Relaxed structures from a DFT study of these cases:
- HfCl4 adsorbed on a full inhibitor layer of pyrrole (bound by pyrrole → C4H4N* + ½ H2; 4.0 per nm²) on bare Cu(111)
- the reaction [C4H4N]* + HfCl4 → Cl* + [C4H4N]HfCl3* at a full inhibitor layer of pyrrole (bound by pyrrole → C4H4N* + ½ H2; 4.0 per nm²) on bare Cu(111)
- the reaction HfCl4 → HfCl3* + Cl* at a full inhibitor layer of pyrrole (bound by pyrrole → C4H4N* + ½ H2; 4.0 per nm²) on bare Cu(111)
- HfCl4 adsorbed on a full inhibitor layer of pyrrole (bound by pyrrole → C4H4N* + ½ H2; 4.0 per nm²), less one molecule per cell, on bare Cu(111)
- the reaction HfCl4 → HfCl3* + Cl* at a full inhibitor layer of pyrrole (bound by pyrrole → C4H4N* + ½ H2; 4.0 per nm²), less one molecule per cell, on bare Cu(111)

They can include metastable forms and reference structures, such as a clean host or a free molecule. Learned potentials proposed many of the starting structures, and made any amorphous part.

A slab (C20Cl4Cu108H20HfN5), relaxed in r2SCAN+rVV10 with the first 54 atoms held:
158
Lattice="13.0813 0 0 -6.5407 11.3288 0 0 0 25" pbc="T T F"
Cu 2.907 0 6
Cu 7.267 0 6
Cu 11.628 0 6
Cu 0.727 1.259 6
Cu 5.087 1.259 6
Cu 9.448 1.259 6
Cu -1.454 2.518 6
Cu 2.907 2.518 6
Cu 7.267 2.518 6
Cu 0.727 3.776 6
Cu 5.087 3.776 6
Cu 9.448 3.776 6
Cu -1.454 5.035 6
Cu 2.907 5.035 6
Cu 7.267 5.035 6
Cu -3.634 6.294 6
Cu 0.727 6.294 6
Cu 5.087 6.294 6
Cu -1.454 7.553 6
Cu 2.907 7.553 6
Cu 7.267 7.553 6
Cu -3.634 8.811 6
Cu 0.727 8.811 6
Cu 5.087 8.811 6
Cu -5.814 10.07 6
Cu -1.453 10.07 6
Cu 2.907 10.07 6
Cu 1.454 0 8.056
Cu 5.814 0 8.056
Cu 10.174 0 8.056
Cu -0.727 1.259 8.056
Cu 3.634 1.259 8.056
Cu 7.994 1.259 8.056
Cu 1.454 2.518 8.056
Cu 5.814 2.518 8.056
Cu 10.174 2.518 8.056
Cu -0.727 3.776 8.056
Cu 3.634 3.776 8.056
Cu 7.994 3.776 8.056
Cu -2.907 5.035 8.056
Cu 1.454 5.035 8.056
Cu 5.814 5.035 8.056
Cu -0.727 6.294 8.056
Cu 3.634 6.294 8.056
Cu 7.994 6.294 8.056
Cu -2.907 7.553 8.056
Cu 1.454 7.553 8.056
Cu 5.814 7.553 8.056
Cu -5.087 8.811 8.056
Cu -0.727 8.811 8.056
Cu 3.634 8.811 8.056
Cu -2.907 10.07 8.056
Cu 1.454 10.07 8.056
Cu 5.814 10.07 8.056
Cu 0.009 0.015 10.064
Cu 2.189 1.244 10.1
Cu 6.534 1.231 10.123
Cu 10.898 1.236 10.101
Cu -0.001 2.499 10.104
Cu 8.737 2.495 10.131
Cu 10.883 3.75 10.133
Cu 2.18 3.762 10.084
Cu 6.507 3.756 10.094
Cu -0.01 5.009 10.147
Cu 4.365 5.023 10.125
Cu 8.706 4.996 10.079
Cu -2.191 6.247 10.073
Cu 2.136 6.286 10.138
Cu 6.503 6.301 10.107
Cu -0.009 7.519 10.09
Cu 8.7 7.538 10.073
Cu -2.184 8.814 10.078
Cu 2.165 8.786 10.1
Cu 6.53 8.79 10.091
Cu 4.367 10.043 10.087
Cu -4.352 10.066 10.058
Cu -0.014 10.08 10.109
Cu -2.165 11.327 10.135
Cu 2.187 11.323 10.131
Cu 4.367 2.515 10.178
Cu 4.322 7.548 10.156
Cu 7.226 5.066 12.041
Cu -1.543 7.514 12.023
Cu -1.425 2.49 12.109
Cu 2.91 2.497 12.135
Cu 7.253 2.523 12.06
Cu 0.733 3.763 12.128
Cu 2.878 5.032 12.074
Cu 9.418 6.286 12.064
Cu -3.68 8.797 12.09
Cu 0.672 8.788 12.057
Cu 2.949 9.986 12.098
Cu -5.782 10.077 12.063
Cu -3.633 11.277 12.123
Cu 5.146 11.272 12.096
Cu 0.73 1.157 12.165
Cu 5.079 1.242 12.221
Cu 9.512 1.167 12.205
Cu 9.349 3.833 12.209
Cu -1.509 4.988 12.191
Cu 5.047 6.334 12.192
Cu 2.799 7.521 12.217
Cu 7.291 7.544 12.175
Cu 5.166 8.834 12.184
Cu -1.509 9.976 12.187
Cu 0.813 11.309 12.169
Cu 5.065 3.805 12.282
Cu 0.622 6.264 12.276
Cl 1.387 2.427 13.997
N 9.883 1.737 14.079
N 0.034 6.2 14.143
H -1.696 7.497 14.099
N 0.416 11.25 14.131
C 11.153 2.272 14.178
C 9.025 2.793 14.239
N 5.238 3.994 14.204
C -0.27 10.061 14.192
C 5.998 0.907 14.274
H 11.995 1.622 14.348
H 7.21 4.816 14.258
C 4.877 7.118 14.305
H 0.254 9.121 14.306
C 4.714 0.356 14.415
H 7.972 2.624 14.387
C -1.978 3.66 14.406
C 9.724 4.004 14.437
C 3.538 6.712 14.389
N 4.951 8.51 14.366
C 3.647 8.968 14.438
C -1.655 10.266 14.367
H 6.268 1.93 14.485
H 5.742 6.517 14.538
C 2.755 7.892 14.469
H 3.229 5.698 14.574
Hf 6.838 9.73 14.581
H 3.437 10.018 14.598
H 3.824 0.878 14.725
H -1.146 4.276 14.715
C -1.039 6.873 14.701
Cl 7.969 7.575 14.745
H 1.707 7.927 14.712
H -2.385 9.539 14.688
C 6.393 4.399 14.834
H 9.32 4.953 14.757
H 3.409 3.209 14.978
H 1.473 4.884 15.017
C 4.388 3.59 15.205
C 0.632 5.533 15.184
Cl -4.475 10.618 15.883
Cl 5.395 11.053 15.908
C -1.109 6.649 16.06
C 6.286 4.257 16.202
C 4.993 3.736 16.439
C -0.03 5.789 16.37
H -1.842 7.059 16.738
H 7.037 4.51 16.934
H 0.231 5.395 17.34
H 4.552 3.496 17.395

A slab (C20Cl4Cu108H20HfN5), relaxed in r2SCAN+rVV10 with the first 54 atoms held:
158
Lattice="13.0813 0 0 -6.5407 11.3288 0 0 0 25" pbc="T T F"
Cu 2.907 0 6
Cu 7.267 0 6
Cu 11.628 0 6
Cu 0.727 1.259 6
Cu 5.087 1.259 6
Cu 9.448 1.259 6
Cu -1.454 2.518 6
Cu 2.907 2.518 6
Cu 7.267 2.518 6
Cu 0.727 3.776 6
Cu 5.087 3.776 6
Cu 9.448 3.776 6
Cu -1.454 5.035 6
Cu 2.907 5.035 6
Cu 7.267 5.035 6
Cu -3.634 6.294 6
Cu 0.727 6.294 6
Cu 5.087 6.294 6
Cu -1.454 7.553 6
Cu 2.907 7.553 6
Cu 7.267 7.553 6
Cu -3.634 8.811 6
Cu 0.727 8.811 6
Cu 5.087 8.811 6
Cu -5.814 10.07 6
Cu -1.453 10.07 6
Cu 2.907 10.07 6
Cu 1.454 0 8.056
Cu 5.814 0 8.056
Cu 10.174 0 8.056
Cu -0.727 1.259 8.056
Cu 3.634 1.259 8.056
Cu 7.994 1.259 8.056
Cu 1.454 2.518 8.056
Cu 5.814 2.518 8.056
Cu 10.174 2.518 8.056
Cu -0.727 3.776 8.056
Cu 3.634 3.776 8.056
Cu 7.994 3.776 8.056
Cu -2.907 5.035 8.056
Cu 1.454 5.035 8.056
Cu 5.814 5.035 8.056
Cu -0.727 6.294 8.056
Cu 3.634 6.294 8.056
Cu 7.994 6.294 8.056
Cu -2.907 7.553 8.056
Cu 1.454 7.553 8.056
Cu 5.814 7.553 8.056
Cu -5.087 8.811 8.056
Cu -0.727 8.811 8.056
Cu 3.634 8.811 8.056
Cu -2.907 10.07 8.056
Cu 1.454 10.07 8.056
Cu 5.814 10.07 8.056
Cu 2.184 1.24 10.09
Cu 6.537 1.235 10.101
Cu 10.89 1.24 10.102
Cu -0.011 2.502 10.099
Cu 4.345 2.51 10.112
Cu 8.747 2.499 10.114
Cu 10.89 3.75 10.139
Cu 2.162 3.757 10.065
Cu 6.53 3.765 10.054
Cu -0.003 5.019 10.134
Cu 4.353 5.041 10.076
Cu 8.724 5.012 10.081
Cu -2.183 6.264 10.077
Cu 2.138 6.308 10.124
Cu 6.508 6.297 10.078
Cu -0.002 7.534 10.091
Cu 8.711 7.542 10.057
Cu -2.186 8.816 10.088
Cu 2.191 8.809 10.128
Cu 6.517 8.822 10.118
Cu 4.337 10.025 10.116
Cu -4.376 10.057 10.114
Cu -0.006 10.076 10.123
Cu -6.531 11.311 10.117
Cu -2.161 11.319 10.127
Cu 8.711 0 10.183
Cu 4.347 7.522 10.184
Cu 7.261 2.546 12.03
Cu 2.887 5.025 12.022
Cu 7.272 5.039 12.024
Cu -1.504 7.518 12.048
Cu 5.094 11.271 12.049
Cu 0.74 1.191 12.117
Cu -1.424 2.48 12.144
Cu 2.917 2.523 12.122
Cu 0.719 3.778 12.125
Cu 5.094 3.777 12.092
Cu 9.425 6.309 12.085
Cu 7.279 7.538 12.092
Cu -3.657 8.761 12.115
Cu 0.713 8.784 12.069
Cu -3.603 11.292 12.105
Cu 7.239 0.025 12.226
Cu 5.06 1.319 12.16
Cu 9.453 1.252 12.223
Cu 9.386 3.846 12.212
Cu -1.496 5.006 12.154
Cu 5.089 6.217 12.24
Cu 0.668 6.272 12.245
Cu 2.868 7.502 12.223
Cu 5.149 8.735 12.217
Cu -5.781 10.03 12.244
Cu -1.491 9.972 12.19
Cu 2.892 10.07 12.208
Cl 1.438 2.505 14.007
N 5.447 5.315 14.029
N 6.497 0.102 14.112
N 9.818 1.818 14.131
N 0.246 6.184 14.13
H 7.527 5.814 14.158
H -1.595 7.297 14.249
C 5.566 1.104 14.3
C 11.143 2.194 14.283
C 9.088 2.973 14.294
N 4.647 8.696 14.308
C 4.119 9.98 14.327
C -0.736 10.247 14.274
H 11.919 1.453 14.427
H 5.884 2.129 14.447
H 8.012 2.926 14.406
C 3.553 7.836 14.445
H -0.21 9.311 14.398
H 4.776 10.829 14.42
C 9.929 4.078 14.546
C 2.734 9.944 14.5
C 4.298 0.565 14.587
C -1.829 3.57 14.551
H 3.718 4.219 14.572
C 2.382 8.57 14.597
C -2.093 10.488 14.563
C 6.616 5.637 14.74
H 3.704 6.791 14.656
Cl -5.722 10.455 14.694
H 2.102 10.798 14.683
H -0.934 4.102 14.841
H 1.932 5.094 14.834
H 9.636 5.074 14.846
C -0.787 6.815 14.792
H 3.416 1.114 14.876
C 4.697 4.571 14.871
H 1.422 8.147 14.85
Hf 6.746 8.099 14.884
H -2.827 9.753 14.854
C 1.05 5.649 15.102
Cl -4.072 7.597 15.515
C 6.576 5.012 16.004
C 5.351 4.363 16.091
C -0.635 6.687 16.159
C 0.549 5.938 16.357
H 7.346 5.073 16.758
H 4.959 3.816 16.936
H -1.302 7.073 16.913
Cl 5.887 8.154 17.066
H 0.984 5.645 17.301

A slab (C20Cu108H20N5), relaxed in r2SCAN+rVV10 with the first 54 atoms held:
153
Lattice="13.0813 0 0 -6.5407 11.3288 0 0 0 25" pbc="T T F"
Cu 2.907 0 6
Cu 7.267 0 6
Cu 11.628 0 6
Cu 0.727 1.259 6
Cu 5.087 1.259 6
Cu 9.448 1.259 6
Cu -1.454 2.518 6
Cu 2.907 2.518 6
Cu 7.267 2.518 6
Cu 0.727 3.776 6
Cu 5.087 3.776 6
Cu 9.448 3.776 6
Cu -1.454 5.035 6
Cu 2.907 5.035 6
Cu 7.267 5.035 6
Cu -3.634 6.294 6
Cu 0.727 6.294 6
Cu 5.087 6.294 6
Cu -1.454 7.553 6
Cu 2.907 7.553 6
Cu 7.267 7.553 6
Cu -3.634 8.811 6
Cu 0.727 8.811 6
Cu 5.087 8.811 6
Cu -5.814 10.07 6
Cu -1.453 10.07 6
Cu 2.907 10.07 6
Cu 1.454 0 8.056
Cu 5.814 0 8.056
Cu 10.174 0 8.056
Cu -0.727 1.259 8.056
Cu 3.634 1.259 8.056
Cu 7.994 1.259 8.056
Cu 1.454 2.518 8.056
Cu 5.814 2.518 8.056
Cu 10.174 2.518 8.056
Cu -0.727 3.776 8.056
Cu 3.634 3.776 8.056
Cu 7.994 3.776 8.056
Cu -2.907 5.035 8.056
Cu 1.454 5.035 8.056
Cu 5.814 5.035 8.056
Cu -0.727 6.294 8.056
Cu 3.634 6.294 8.056
Cu 7.994 6.294 8.056
Cu -2.907 7.553 8.056
Cu 1.454 7.553 8.056
Cu 5.814 7.553 8.056
Cu -5.087 8.811 8.056
Cu -0.727 8.811 8.056
Cu 3.634 8.811 8.056
Cu -2.907 10.07 8.056
Cu 1.454 10.07 8.056
Cu 5.814 10.07 8.056
Cu 2.181 1.231 10.078
Cu 6.535 1.231 10.106
Cu 10.879 1.243 10.12
Cu -0.024 2.501 10.09
Cu 4.357 2.495 10.075
Cu 8.737 2.5 10.112
Cu 10.878 3.746 10.147
Cu 2.166 3.762 10.059
Cu 6.531 3.783 10.076
Cu -0.011 5.023 10.115
Cu 8.685 5.012 10.131
Cu 4.353 5.052 10.081
Cu -2.187 6.251 10.078
Cu 2.15 6.304 10.134
Cu 6.525 6.294 10.092
Cu 0.005 7.523 10.097
Cu 8.724 7.54 10.054
Cu -2.172 8.804 10.076
Cu 2.199 8.811 10.13
Cu 6.508 8.807 10.095
Cu 4.332 10.038 10.124
Cu -4.355 10.058 10.082
Cu 0.001 10.066 10.12
Cu -2.174 11.308 10.143
Cu 6.525 11.312 10.074
Cu 8.7 0 10.2
Cu 4.353 7.536 10.17
Cu 7.244 2.544 12.03
Cu 7.333 7.581 12.048
Cu 0.754 1.213 12.103
Cu 2.871 2.494 12.09
Cu 0.75 3.723 12.091
Cu 5.046 3.735 12.053
Cu 2.898 4.981 12.054
Cu -3.639 6.32 12.093
Cu -1.49 7.505 12.056
Cu -3.637 8.798 12.101
Cu 0.736 8.758 12.075
Cu -5.771 10.074 12.106
Cu 5.128 11.289 12.069
Cu 5.037 1.302 12.153
Cu 9.446 1.273 12.233
Cu -1.382 2.481 12.174
Cu 9.364 3.857 12.207
Cu -1.485 4.994 12.157
Cu 7.211 5.063 12.191
Cu 0.682 6.237 12.232
Cu 5.098 6.259 12.194
Cu 2.893 7.489 12.214
Cu 5.189 8.772 12.215
Cu -1.476 9.956 12.164
Cu 2.88 10.094 12.229
Cu -3.639 11.309 12.159
Cu 7.217 0.011 12.257
N 5.95 5.624 13.91
N 6.322 0.012 14.079
N 9.805 1.872 14.132
N 0.432 5.992 14.129
N 4.635 8.753 14.129
C 4.068 10 14.238
C 5.47 1.07 14.314
C 11.141 2.198 14.295
C 9.119 3.06 14.284
H 4.601 3.987 14.252
C 3.603 7.855 14.337
C -0.962 10.201 14.309
H 4.704 10.873 14.311
H 11.886 1.429 14.449
H 5.866 2.072 14.413
H 8.043 3.063 14.419
H 7.378 7.141 14.423
H -0.47 9.242 14.412
C 10.004 4.13 14.536
H 3.821 6.811 14.517
H -1.331 7.148 14.497
C 2.688 9.919 14.512
C -1.776 3.569 14.554
C 5.439 4.561 14.64
H 2.134 4.775 14.566
C 2.398 8.532 14.592
C 4.199 0.608 14.714
C 6.888 6.224 14.729
C -2.272 10.534 14.71
H 9.726 5.133 14.82
H 2.038 10.74 14.771
H -0.859 4.056 14.855
C -0.514 6.584 14.932
H 1.473 8.074 14.911
H 3.364 1.22 15.023
C 1.288 5.319 14.966
H -3.043 9.84 15.01
C 6.051 4.485 15.874
C 6.98 5.55 15.929
C 0.898 5.486 16.283
C -0.26 6.297 16.262
H 5.829 3.774 16.655
H 7.614 5.813 16.763
H -0.839 6.629 17.11
H 1.394 5.079 17.151
